Relaxed structures from a DFT study of the etch step *GaCl + HCl(g) → *GaCl-Cl + H (on 1 N) (HCl splitting its H-Cl bond) on GaN(0001), with three Cl for every four top Ga atoms

They can include metastable forms and reference structures, such as a clean host or a free molecule. Learned potentials proposed many of the starting structures, and made any amorphous part.

A slab (Cl9Ga48H9N48), relaxed in r2SCAN+rVV10 with the first 57 atoms held:
114
Lattice="11.0056 0 0 -5.5028 9.5311 0 0 0 27.5" pbc="T T F"
H 1.829 0.009 6
H -0.906 1.589 6
H 1.829 3.167 6
H 7.332 3.187 6
H 4.597 4.766 6
H 7.332 6.345 6
H 1.829 6.364 6
H -0.906 7.943 6
H 1.829 9.522 6
N 7.339 0.003 7.02
N 4.586 1.589 6.954
N 10.085 1.589 7.02
N 1.836 3.18 7.02
N 7.339 3.174 7.02
N -0.917 4.766 6.954
N 4.582 4.766 7.02
N -3.667 6.357 7.02
N 1.836 6.351 7.02
N -0.921 7.943 7.02
N 4.586 7.943 6.954
N -3.667 9.528 7.02
Ga 3.708 0.068 7.603
Ga 0.917 1.589 7.639
Ga 6.341 1.589 7.603
Ga 3.708 3.109 7.603
Ga -1.795 3.245 7.603
Ga 0.838 4.766 7.603
Ga 6.42 4.766 7.639
Ga -1.795 6.286 7.603
Ga 3.708 6.422 7.603
Ga 0.917 7.943 7.639
Ga 6.341 7.943 7.603
Ga 3.708 9.463 7.603
N 3.668 0 9.56
N 9.171 0 9.56
N 0.917 1.589 9.56
N 6.42 1.589 9.56
N -1.834 3.177 9.56
N 3.668 3.177 9.56
N 0.917 4.766 9.56
N 6.42 4.766 9.56
N -1.834 6.354 9.56
N 3.668 6.354 9.56
N -4.586 7.943 9.56
N 0.917 7.943 9.56
Ga 1.834 0 10.198
Ga 7.337 0 10.198
Ga -0.917 1.589 10.198
Ga 4.586 1.589 10.198
Ga 1.834 3.177 10.198
Ga 7.337 3.177 10.198
Ga -0.917 4.766 10.198
Ga 4.586 4.766 10.198
Ga -3.669 6.354 10.198
Ga 1.834 6.354 10.198
Ga -0.917 7.943 10.198
Ga 4.586 7.943 10.198
N 1.843 0.001 12.145
N 7.311 0.017 12.129
N 4.576 1.578 12.144
N 10.085 1.58 12.144
N 1.828 3.184 12.144
N 7.363 3.199 12.147
N 4.591 4.732 12.147
N -0.904 4.762 12.144
N 1.862 6.368 12.128
N 7.305 6.366 12.148
N -0.919 7.912 12.129
N 4.582 7.956 12.144
Ga 9.137 0 12.78
Ga 0.917 1.589 12.779
Ga 6.411 1.627 12.773
Ga -1.804 3.178 12.818
Ga 3.654 3.15 12.818
Ga 0.934 4.795 12.78
Ga 6.42 4.766 12.817
Ga -1.862 6.327 12.774
Ga 3.706 6.342 12.773
Ga 0.917 7.943 12.753
Ga 6.404 7.968 12.818
Ga -1.818 9.501 12.78
N 9.064 0.012 14.725
N 0.917 1.589 14.706
N 6.395 1.676 14.702
N 0.982 4.853 14.725
N -1.897 6.288 14.704
N 3.756 6.332 14.701
N 0.917 7.943 14.681
N -1.792 9.432 14.726
N 3.63 3.104 14.788
N -1.752 3.179 14.788
N 6.42 4.766 14.767
N 6.376 8.013 14.789
Ga 7.224 0.041 15.336
Ga 1.926 6.432 15.334
Ga -0.896 7.824 15.336
Ga 1.869 0.043 15.393
Ga 4.571 1.501 15.441
Ga 10.108 1.537 15.392
Ga 1.78 3.186 15.392
Ga 7.384 3.207 15.407
Ga 4.587 4.71 15.406
Ga -0.833 4.795 15.443
Ga 7.288 6.381 15.408
Ga 4.516 7.999 15.442
Cl 10.451 0.322 17.297
Cl 5.995 0.352 17.257
Cl 2.755 0.957 17.295
Cl 0.544 3.503 17.294
Cl -0.546 6.61 17.258
Cl 2.813 7.347 17.254
Cl 7.831 3.245 17.532
Cl 4.39 4.308 17.532
Cl 7.035 6.754 17.533

A slab (Cl10Ga48H10N48), relaxed in r2SCAN+rVV10 with the first 57 atoms held:
116
Lattice="11.0056 0 0 -5.5028 9.5311 0 0 0 27.5" pbc="T T F"
H 1.829 0.009 6
H -0.906 1.589 6
H 1.829 3.167 6
H 7.332 3.187 6
H 4.597 4.766 6
H 7.332 6.345 6
H 1.829 6.364 6
H -0.906 7.943 6
H 1.829 9.522 6
N 7.339 0.003 7.02
N 4.586 1.589 6.954
N 10.085 1.589 7.02
N 1.836 3.18 7.02
N 7.339 3.174 7.02
N -0.917 4.766 6.954
N 4.582 4.766 7.02
N -3.667 6.357 7.02
N 1.836 6.351 7.02
N -0.921 7.943 7.02
N 4.586 7.943 6.954
N -3.667 9.528 7.02
Ga 3.708 0.068 7.603
Ga 0.917 1.589 7.639
Ga 6.341 1.589 7.603
Ga 3.708 3.109 7.603
Ga -1.795 3.245 7.603
Ga 0.838 4.766 7.603
Ga 6.42 4.766 7.639
Ga -1.795 6.286 7.603
Ga 3.708 6.422 7.603
Ga 0.917 7.943 7.639
Ga 6.341 7.943 7.603
Ga 3.708 9.463 7.603
N 3.668 0 9.56
N 9.171 0 9.56
N 0.917 1.589 9.56
N 6.42 1.589 9.56
N -1.834 3.177 9.56
N 3.668 3.177 9.56
N 0.917 4.766 9.56
N 6.42 4.766 9.56
N -1.834 6.354 9.56
N 3.668 6.354 9.56
N -4.586 7.943 9.56
N 0.917 7.943 9.56
Ga 1.834 0 10.198
Ga 7.337 0 10.198
Ga -0.917 1.589 10.198
Ga 4.586 1.589 10.198
Ga 1.834 3.177 10.198
Ga 7.337 3.177 10.198
Ga -0.917 4.766 10.198
Ga 4.586 4.766 10.198
Ga -3.669 6.354 10.198
Ga 1.834 6.354 10.198
Ga -0.917 7.943 10.198
Ga 4.586 7.943 10.198
N 1.843 0.003 12.146
N 4.581 1.62 12.131
N 10.088 1.575 12.143
N 1.803 3.161 12.149
N 7.365 3.167 12.128
N -0.914 4.799 12.149
N 4.602 4.769 12.142
N 1.86 6.335 12.147
N 7.331 6.343 12.144
N -0.926 7.953 12.141
N 4.58 7.951 12.146
N 1.809 9.51 12.127
Ga 6.42 1.588 12.746
Ga 3.685 0.03 12.781
Ga 0.901 1.563 12.827
Ga -1.797 3.188 12.773
Ga 3.642 3.205 12.776
Ga 6.438 4.736 12.785
Ga 0.916 4.765 12.811
Ga -1.849 6.381 12.819
Ga 3.699 6.353 12.817
Ga -4.586 7.942 12.773
Ga 0.908 7.905 12.775
Ga 3.634 9.53 12.779
N 3.71 0.099 14.727
N 6.422 1.586 14.674
N -1.746 3.196 14.701
N 3.609 3.248 14.707
N 6.487 4.678 14.728
N 0.89 7.856 14.7
N 6.419 7.942 14.702
N 3.56 9.518 14.724
N 0.874 1.521 14.8
N 0.916 4.765 14.765
N -1.874 6.429 14.789
N 3.75 6.351 14.785
Ga 4.609 1.706 15.333
Ga 7.429 3.096 15.333
Ga 1.719 9.489 15.333
Ga 10.015 1.529 15.447
Ga 1.79 3.155 15.403
Ga -0.918 4.82 15.403
Ga 1.88 6.326 15.399
Ga 7.281 6.346 15.393
Ga -0.932 8.031 15.447
Ga 4.605 7.994 15.389
Ga -3.634 9.484 15.393
Ga 4.675 4.741 15.451
Cl 8.312 2.177 17.253
Cl 4.966 2.895 17.257
Cl 6.013 6.023 17.285
Cl -2.756 8.561 17.294
Cl 0.482 9.173 17.252
Cl 4.955 9.22 17.292
Cl 1.546 2.791 17.544
Cl -1.119 5.213 17.53
Cl 2.318 6.305 17.526
H 2.902 4.066 19.336
Cl 3.719 4.412 20.265

A slab (Cl10Ga48H10N48), relaxed in r2SCAN+rVV10 with the first 57 atoms held:
116
Lattice="11.0056 0 0 -5.5028 9.5311 0 0 0 27.5" pbc="T T F"
H 1.829 0.009 6
H -0.906 1.589 6
H 1.829 3.167 6
H 7.332 3.187 6
H 4.597 4.766 6
H 7.332 6.345 6
H 1.829 6.364 6
H -0.906 7.943 6
H 1.829 9.522 6
N 7.339 0.003 7.02
N 4.586 1.589 6.954
N 10.085 1.589 7.02
N 1.836 3.18 7.02
N 7.339 3.174 7.02
N -0.917 4.766 6.954
N 4.582 4.766 7.02
N -3.667 6.357 7.02
N 1.836 6.351 7.02
N -0.921 7.943 7.02
N 4.586 7.943 6.954
N -3.667 9.528 7.02
Ga 3.708 0.068 7.603
Ga 0.917 1.589 7.639
Ga 6.341 1.589 7.603
Ga 3.708 3.109 7.603
Ga -1.795 3.245 7.603
Ga 0.838 4.766 7.603
Ga 6.42 4.766 7.639
Ga -1.795 6.286 7.603
Ga 3.708 6.422 7.603
Ga 0.917 7.943 7.639
Ga 6.341 7.943 7.603
Ga 3.708 9.463 7.603
N 3.668 0 9.56
N 9.171 0 9.56
N 0.917 1.589 9.56
N 6.42 1.589 9.56
N -1.834 3.177 9.56
N 3.668 3.177 9.56
N 0.917 4.766 9.56
N 6.42 4.766 9.56
N -1.834 6.354 9.56
N 3.668 6.354 9.56
N -4.586 7.943 9.56
N 0.917 7.943 9.56
Ga 1.834 0 10.198
Ga 7.337 0 10.198
Ga -0.917 1.589 10.198
Ga 4.586 1.589 10.198
Ga 1.834 3.177 10.198
Ga 7.337 3.177 10.198
Ga -0.917 4.766 10.198
Ga 4.586 4.766 10.198
Ga -3.669 6.354 10.198
Ga 1.834 6.354 10.198
Ga -0.917 7.943 10.198
Ga 4.586 7.943 10.198
N 1.843 0.001 12.145
N 7.313 0.016 12.127
N 4.577 1.578 12.144
N 10.085 1.58 12.145
N 1.829 3.183 12.146
N 7.365 3.201 12.146
N 4.591 4.731 12.148
N -0.904 4.763 12.144
N 1.861 6.368 12.129
N 7.304 6.366 12.147
N -0.92 7.913 12.129
N 4.581 7.955 12.143
Ga 9.138 0 12.779
Ga 0.917 1.588 12.782
Ga 6.415 1.626 12.768
Ga 3.655 3.149 12.819
Ga -1.803 3.179 12.818
Ga 0.935 4.795 12.779
Ga 6.419 4.766 12.818
Ga -1.864 6.329 12.773
Ga 3.705 6.342 12.774
Ga 0.916 7.942 12.754
Ga 6.402 7.968 12.818
Ga -1.818 9.502 12.781
N 9.066 0.013 14.724
N 0.917 1.588 14.71
N 6.405 1.675 14.694
N 0.981 4.851 14.725
N -1.901 6.293 14.701
N 3.755 6.33 14.703
N 0.915 7.943 14.682
N -1.793 9.436 14.729
N 3.632 3.098 14.792
N -1.749 3.183 14.789
N 6.418 4.765 14.767
N 6.372 8.012 14.789
Ga 7.227 0.04 15.333
Ga 1.925 6.431 15.337
Ga -0.898 7.826 15.339
Ga 1.865 0.039 15.394
Ga 4.587 1.5 15.428
Ga 10.107 1.539 15.398
Ga 1.781 3.186 15.393
Ga 7.386 3.208 15.407
Ga 4.587 4.709 15.414
Ga -0.835 4.803 15.435
Ga 7.285 6.38 15.409
Ga 4.513 7.997 15.441
Cl 5.959 0.363 17.241
Cl 10.418 0.338 17.308
Cl 2.719 0.88 17.327
Cl 0.572 3.497 17.3
Cl -0.547 6.59 17.254
Cl 2.804 7.357 17.251
Cl 7.823 3.236 17.531
Cl 4.37 4.303 17.534
Cl 7.023 6.743 17.533
H 1.979 2.224 19.509
Cl 2.295 2.894 20.555

A slab (Cl10Ga48H10N48), relaxed in r2SCAN+rVV10 with the first 57 atoms held:
116
Lattice="11.0056 0 0 -5.5028 9.5311 0 0 0 27.5" pbc="T T F"
H 1.829 0.009 6
H -0.906 1.589 6
H 1.829 3.167 6
H 7.332 3.187 6
H 4.597 4.766 6
H 7.332 6.345 6
H 1.829 6.364 6
H -0.906 7.943 6
H 1.829 9.522 6
N 7.339 0.003 7.02
N 4.586 1.589 6.954
N 10.085 1.589 7.02
N 1.836 3.18 7.02
N 7.339 3.174 7.02
N -0.917 4.766 6.954
N 4.582 4.766 7.02
N -3.667 6.357 7.02
N 1.836 6.351 7.02
N -0.921 7.943 7.02
N 4.586 7.943 6.954
N -3.667 9.528 7.02
Ga 3.708 0.068 7.603
Ga 0.917 1.589 7.639
Ga 6.341 1.589 7.603
Ga 3.708 3.109 7.603
Ga -1.795 3.245 7.603
Ga 0.838 4.766 7.603
Ga 6.42 4.766 7.639
Ga -1.795 6.286 7.603
Ga 3.708 6.422 7.603
Ga 0.917 7.943 7.639
Ga 6.341 7.943 7.603
Ga 3.708 9.463 7.603
N 3.668 0 9.56
N 9.171 0 9.56
N 0.917 1.589 9.56
N 6.42 1.589 9.56
N -1.834 3.177 9.56
N 3.668 3.177 9.56
N 0.917 4.766 9.56
N 6.42 4.766 9.56
N -1.834 6.354 9.56
N 3.668 6.354 9.56
N -4.586 7.943 9.56
N 0.917 7.943 9.56
Ga 1.834 0 10.198
Ga 7.337 0 10.198
Ga -0.917 1.589 10.198
Ga 4.586 1.589 10.198
Ga 1.834 3.177 10.198
Ga 7.337 3.177 10.198
Ga -0.917 4.766 10.198
Ga 4.586 4.766 10.198
Ga -3.669 6.354 10.198
Ga 1.834 6.354 10.198
Ga -0.917 7.943 10.198
Ga 4.586 7.943 10.198
N 7.327 0.004 12.144
N -0.909 1.592 12.143
N 4.583 1.591 12.132
N 1.837 3.175 12.13
N 7.369 3.181 12.147
N -0.907 4.76 12.146
N 4.585 4.76 12.132
N 7.329 6.347 12.142
N 1.818 6.386 12.146
N -0.914 7.95 12.143
N 4.584 7.934 12.143
N -3.686 9.505 12.143
Ga 3.653 0.008 12.776
Ga 9.17 0 12.757
Ga 0.932 1.579 12.781
Ga 6.418 1.609 12.778
Ga -1.802 3.177 12.829
Ga 3.667 3.173 12.788
Ga 6.419 4.75 12.783
Ga 0.935 4.775 12.778
Ga 3.655 6.345 12.777
Ga -1.834 6.352 12.757
Ga 6.404 7.915 12.823
Ga 0.902 7.97 12.835
N 3.625 0.023 14.7
N 9.166 0.001 14.683
N 0.96 1.564 14.704
N 6.416 1.647 14.705
N 3.665 3.172 14.732
N 6.416 4.723 14.71
N 0.97 4.792 14.706
N -1.832 6.35 14.683
N 3.633 6.328 14.706
N -1.732 3.178 14.834
N 6.369 7.855 14.819
N 0.868 8.032 14.838
Ga 4.58 4.757 15.347
Ga 7.365 0.103 15.383
Ga -0.852 1.511 15.39
Ga 4.581 1.589 15.361
Ga 1.838 3.174 15.364
Ga -0.844 4.84 15.38
Ga 7.376 6.268 15.388
Ga 4.491 7.931 15.383
Ga -1.017 7.96 15.389
Ga -3.705 9.468 15.439
Ga 7.408 3.184 15.451
Ga 1.805 6.419 15.453
Cl 0.058 0.262 17.207
Cl 7.969 1.482 17.226
Cl 7.928 4.828 17.234
Cl 0.052 6.059 17.224
Cl 2.976 7.687 17.234
Cl -2.559 8.12 17.206
Cl 4.694 1.335 17.508
Cl 1.566 3.151 17.512
Cl 4.62 4.817 17.525
H 5.493 6.353 19.021
Cl 6.017 7.255 19.78

A slab (Cl10Ga48H10N48), relaxed in r2SCAN+rVV10 with the first 57 atoms held:
116
Lattice="11.0056 0 0 -5.5028 9.5311 0 0 0 27.5" pbc="T T F"
H 1.829 0.009 6
H -0.906 1.589 6
H 1.829 3.167 6
H 7.332 3.187 6
H 4.597 4.766 6
H 7.332 6.345 6
H 1.829 6.364 6
H -0.906 7.943 6
H 1.829 9.522 6
N 7.339 0.003 7.02
N 4.586 1.589 6.954
N 10.085 1.589 7.02
N 1.836 3.18 7.02
N 7.339 3.174 7.02
N -0.917 4.766 6.954
N 4.582 4.766 7.02
N -3.667 6.357 7.02
N 1.836 6.351 7.02
N -0.921 7.943 7.02
N 4.586 7.943 6.954
N -3.667 9.528 7.02
Ga 3.708 0.068 7.603
Ga 0.917 1.589 7.639
Ga 6.341 1.589 7.603
Ga 3.708 3.109 7.603
Ga -1.795 3.245 7.603
Ga 0.838 4.766 7.603
Ga 6.42 4.766 7.639
Ga -1.795 6.286 7.603
Ga 3.708 6.422 7.603
Ga 0.917 7.943 7.639
Ga 6.341 7.943 7.603
Ga 3.708 9.463 7.603
N 3.668 0 9.56
N 9.171 0 9.56
N 0.917 1.589 9.56
N 6.42 1.589 9.56
N -1.834 3.177 9.56
N 3.668 3.177 9.56
N 0.917 4.766 9.56
N 6.42 4.766 9.56
N -1.834 6.354 9.56
N 3.668 6.354 9.56
N -4.586 7.943 9.56
N 0.917 7.943 9.56
Ga 1.834 0 10.198
Ga 7.337 0 10.198
Ga -0.917 1.589 10.198
Ga 4.586 1.589 10.198
Ga 1.834 3.177 10.198
Ga 7.337 3.177 10.198
Ga -0.917 4.766 10.198
Ga 4.586 4.766 10.198
Ga -3.669 6.354 10.198
Ga 1.834 6.354 10.198
Ga -0.917 7.943 10.198
Ga 4.586 7.943 10.198
N 1.844 0.001 12.145
N 7.311 0.017 12.128
N 4.576 1.578 12.144
N 10.085 1.58 12.144
N 1.829 3.184 12.144
N 7.363 3.199 12.147
N 4.591 4.732 12.147
N -0.904 4.762 12.144
N 1.862 6.368 12.128
N 7.305 6.366 12.148
N -0.919 7.911 12.129
N 4.582 7.956 12.143
Ga 9.137 0 12.78
Ga 0.917 1.589 12.779
Ga 6.411 1.626 12.773
Ga 3.654 3.15 12.818
Ga -1.804 3.178 12.818
Ga 0.935 4.796 12.78
Ga 6.42 4.766 12.816
Ga -1.862 6.327 12.774
Ga 3.705 6.343 12.773
Ga 0.917 7.943 12.754
Ga 6.403 7.969 12.818
Ga -1.817 9.501 12.781
N 9.063 0.012 14.725
N 0.917 1.589 14.705
N 6.394 1.676 14.702
N 0.983 4.853 14.725
N -1.896 6.286 14.704
N 3.756 6.333 14.701
N 0.917 7.944 14.682
N -1.791 9.431 14.726
N 3.63 3.104 14.789
N -1.752 3.179 14.789
N 6.42 4.766 14.767
N 6.376 8.014 14.79
Ga 7.224 0.041 15.337
Ga 1.926 6.433 15.336
Ga -0.896 7.823 15.338
Ga 1.87 0.045 15.392
Ga 4.571 1.499 15.445
Ga 10.108 1.535 15.392
Ga 1.778 3.186 15.393
Ga 7.384 3.206 15.402
Ga 4.586 4.71 15.402
Ga -0.831 4.794 15.444
Ga 7.289 6.381 15.404
Ga 4.515 8 15.444
Cl 10.452 0.322 17.296
Cl 5.993 0.356 17.257
Cl 2.754 0.962 17.293
Cl 0.538 3.506 17.291
Cl -0.547 6.616 17.259
Cl 2.814 7.348 17.254
Cl 7.832 3.246 17.532
Cl 4.389 4.309 17.531
Cl 7.035 6.754 17.532
H 6.433 4.737 19.397
Cl 6.398 4.801 20.678

A slab (Cl10Ga48H10N48), relaxed in r2SCAN+rVV10 with the first 57 atoms held:
116
Lattice="11.0056 0 0 -5.5028 9.5311 0 0 0 27.5" pbc="T T F"
H 1.829 0.009 6
H -0.906 1.589 6
H 1.829 3.167 6
H 7.332 3.187 6
H 4.597 4.766 6
H 7.332 6.345 6
H 1.829 6.364 6
H -0.906 7.943 6
H 1.829 9.522 6
N 7.339 0.003 7.02
N 4.586 1.589 6.954
N 10.085 1.589 7.02
N 1.836 3.18 7.02
N 7.339 3.174 7.02
N -0.917 4.766 6.954
N 4.582 4.766 7.02
N -3.667 6.357 7.02
N 1.836 6.351 7.02
N -0.921 7.943 7.02
N 4.586 7.943 6.954
N -3.667 9.528 7.02
Ga 3.708 0.068 7.603
Ga 0.917 1.589 7.639
Ga 6.341 1.589 7.603
Ga 3.708 3.109 7.603
Ga -1.795 3.245 7.603
Ga 0.838 4.766 7.603
Ga 6.42 4.766 7.639
Ga -1.795 6.286 7.603
Ga 3.708 6.422 7.603
Ga 0.917 7.943 7.639
Ga 6.341 7.943 7.603
Ga 3.708 9.463 7.603
N 3.668 0 9.56
N 9.171 0 9.56
N 0.917 1.589 9.56
N 6.42 1.589 9.56
N -1.834 3.177 9.56
N 3.668 3.177 9.56
N 0.917 4.766 9.56
N 6.42 4.766 9.56
N -1.834 6.354 9.56
N 3.668 6.354 9.56
N -4.586 7.943 9.56
N 0.917 7.943 9.56
Ga 1.834 0 10.198
Ga 7.337 0 10.198
Ga -0.917 1.589 10.198
Ga 4.586 1.589 10.198
Ga 1.834 3.177 10.198
Ga 7.337 3.177 10.198
Ga -0.917 4.766 10.198
Ga 4.586 4.766 10.198
Ga -3.669 6.354 10.198
Ga 1.834 6.354 10.198
Ga -0.917 7.943 10.198
Ga 4.586 7.943 10.198
N -0.914 1.609 12.138
N 1.807 3.177 12.114
N -0.915 4.756 12.13
N 4.597 4.779 12.112
N 7.33 6.341 12.119
N 1.855 6.357 12.141
N 4.59 7.961 12.129
N 1.855 0.002 12.162
N 7.33 0.003 12.155
N 4.562 1.582 12.18
N 7.318 3.142 12.16
N -0.901 7.947 12.162
Ga 3.637 3.213 12.687
Ga -1.84 6.339 12.742
Ga 9.179 0.023 12.776
Ga 0.913 1.591 12.8
Ga 9.157 3.185 12.808
Ga 6.422 4.749 12.778
Ga 0.921 4.773 12.778
Ga 3.7 6.367 12.782
Ga 0.946 7.934 12.813
Ga 6.422 7.937 12.766
Ga 6.383 1.559 12.859
Ga -1.825 9.515 12.874
N 3.557 3.329 14.613
N 9.224 0.045 14.701
N 0.917 1.591 14.731
N 6.419 4.727 14.702
N 0.948 4.781 14.704
N -1.857 6.279 14.66
N 3.764 6.367 14.719
N 6.431 7.909 14.693
N 6.367 1.485 14.841
H 4.063 2.466 14.772
N 9.133 3.212 14.765
N 0.986 7.901 14.771
N -1.821 9.389 14.901
Ga 7.334 6.317 15.317
Ga 7.278 3.111 15.441
Ga 4.608 4.748 15.413
Ga -0.86 4.762 15.372
Ga 1.944 6.31 15.42
Ga -0.85 7.744 15.355
Ga 4.61 8.001 15.372
Ga -3.726 9.516 15.409
Ga -0.927 1.64 15.463
Ga 1.781 3.179 15.465
Ga 1.953 9.468 15.478
Ga 4.804 1.07 15.98
Cl 3.007 1.728 17.238
Cl 8.415 1.666 17.239
Cl 0.105 3.207 17.222
Cl 5.719 3.449 17.231
Cl 2.848 4.936 17.199
Cl -0.386 6.374 17.208
Cl 2.992 7.999 17.206
Cl -5.085 9.32 17.259
Cl 7.317 6.309 17.493
Cl 0.172 9.448 17.623

A slab (Cl10Ga48H10N48), relaxed in r2SCAN+rVV10 with the first 57 atoms held:
116
Lattice="11.0056 0 0 -5.5028 9.5311 0 0 0 27.5" pbc="T T F"
H 1.829 0.009 6
H -0.906 1.589 6
H 1.829 3.167 6
H 7.332 3.187 6
H 4.597 4.766 6
H 7.332 6.345 6
H 1.829 6.364 6
H -0.906 7.943 6
H 1.829 9.522 6
N 7.339 0.003 7.02
N 4.586 1.589 6.954
N 10.085 1.589 7.02
N 1.836 3.18 7.02
N 7.339 3.174 7.02
N -0.917 4.766 6.954
N 4.582 4.766 7.02
N -3.667 6.357 7.02
N 1.836 6.351 7.02
N -0.921 7.943 7.02
N 4.586 7.943 6.954
N -3.667 9.528 7.02
Ga 3.708 0.068 7.603
Ga 0.917 1.589 7.639
Ga 6.341 1.589 7.603
Ga 3.708 3.109 7.603
Ga -1.795 3.245 7.603
Ga 0.838 4.766 7.603
Ga 6.42 4.766 7.639
Ga -1.795 6.286 7.603
Ga 3.708 6.422 7.603
Ga 0.917 7.943 7.639
Ga 6.341 7.943 7.603
Ga 3.708 9.463 7.603
N 3.668 0 9.56
N 9.171 0 9.56
N 0.917 1.589 9.56
N 6.42 1.589 9.56
N -1.834 3.177 9.56
N 3.668 3.177 9.56
N 0.917 4.766 9.56
N 6.42 4.766 9.56
N -1.834 6.354 9.56
N 3.668 6.354 9.56
N -4.586 7.943 9.56
N 0.917 7.943 9.56
Ga 1.834 0 10.198
Ga 7.337 0 10.198
Ga -0.917 1.589 10.198
Ga 4.586 1.589 10.198
Ga 1.834 3.177 10.198
Ga 7.337 3.177 10.198
Ga -0.917 4.766 10.198
Ga 4.586 4.766 10.198
Ga -3.669 6.354 10.198
Ga 1.834 6.354 10.198
Ga -0.917 7.943 10.198
Ga 4.586 7.943 10.198
N -0.896 1.592 12.146
N 4.598 1.566 12.137
N 7.339 3.183 12.133
N 4.6 4.782 12.131
N 1.818 6.336 12.143
N 7.323 6.376 12.138
N -0.936 7.927 12.139
N 4.571 7.945 12.127
N 1.818 9.512 12.119
N 1.825 0.023 12.153
N 1.876 3.181 12.167
N -0.91 4.76 12.162
Ga 9.153 0 12.745
Ga 3.736 3.175 12.745
Ga 0.941 1.62 12.844
Ga 6.437 1.578 12.767
Ga 9.172 3.168 12.785
Ga 0.931 4.742 12.843
Ga 6.431 4.781 12.782
Ga -1.858 6.344 12.795
Ga 3.651 6.364 12.778
Ga 0.896 7.923 12.783
Ga 6.393 7.971 12.792
Ga -1.843 9.515 12.799
N 6.47 1.568 14.695
N 9.164 3.144 14.743
N 3.972 3.165 14.724
N 6.44 4.79 14.711
N 3.626 6.376 14.706
N 0.854 7.903 14.702
N 6.333 8.011 14.729
N -1.848 9.495 14.739
N 3.587 9.53 14.666
N 0.915 1.641 14.797
N 0.886 4.738 14.8
N -1.931 6.326 14.759
H 2.985 3.113 14.938
Ga 10.057 1.505 15.325
Ga 7.322 3.18 15.344
Ga 4.671 1.457 15.406
Ga -0.968 4.777 15.355
Ga 4.625 4.893 15.403
Ga 7.236 6.443 15.405
Ga 4.5 7.986 15.406
Ga 1.772 9.456 15.365
Ga 1.828 0.019 15.48
Ga 1.802 6.352 15.469
Ga -0.959 7.882 15.454
Ga 1.317 3.199 16.002
Cl 10.673 0.306 17.244
Cl 2.685 4.814 17.229
Cl 5.563 6.109 17.222
Cl -2.963 8.047 17.233
Cl 2.696 8.06 17.17
Cl 5.555 0.447 17.271
Cl 2.635 1.754 17.271
Cl -0.181 6.61 17.255
Cl -0.429 3.496 17.415
Cl 7.308 3.265 17.52
